Relaxed surfaces of SrLa5Se8 (I-4)

Miller indices refer to the conventional cell with roughly a = 9.1 Å, c = 9.1 Å. A slab's termination, or an adsorbate's site, needn't be the most stable one. Unless it was free, the lattice is the bulk crystal's, which may come from another functional.

A (100) slab (15 La, 24 Se and 3 Sr atoms), relaxed in r2SCAN+rVV10 with the first 17 atoms held:
42
Lattice="9.0727 0 0 0 9.0949 0 0 0 28.8706" pbc="T T F"
La 5.702 6.822 11.956
Se 6.301 0.687 12.405
Se 4.984 3.874 12.367
La 3.371 1.159 13.07
La 7.907 3.388 13.071
Se 1.764 3.86 13.736
Se 0.447 0.674 13.773
La 1.166 6.821 14.185
Se 7.308 6.156 14.657
Se 4.089 7.524 14.67
La 6.804 0 15.344
Sr 4.536 4.547 15.344
Se 4.089 1.571 16.018
Se 7.308 2.939 16.032
La 1.166 2.274 16.503
Se 0.447 8.421 16.915
Se 1.764 5.235 16.952
Se 0.561 8.45 7.853
Se 1.708 5.119 7.963
La 8.085 6.067 8.566
La 3.225 7.62 8.551
Se 5.126 5.145 9.141
Se 6.143 8.477 9.14
La 5.709 2.271 9.839
Se 2.89 1.535 10.12
Se 8.491 3.072 10.124
Sr 0.043 0.152 10.654
La 2.238 4.403 10.654
Se 8.629 6.216 11.482
Se 2.778 7.383 11.486
La 3.399 7.921 17.64
La 7.859 5.739 17.66
Se 6.329 8.413 18.264
Se 4.972 5.148 18.505
La 5.743 2.23 18.583
Se 2.848 1.711 19.247
Se 8.576 2.925 19.224
La 1.963 4.603 19.804
Sr 0.301 0.003 19.935
Se 8.52 6.208 20.611
Se 2.861 7.349 20.61
La 5.742 7.006 20.724
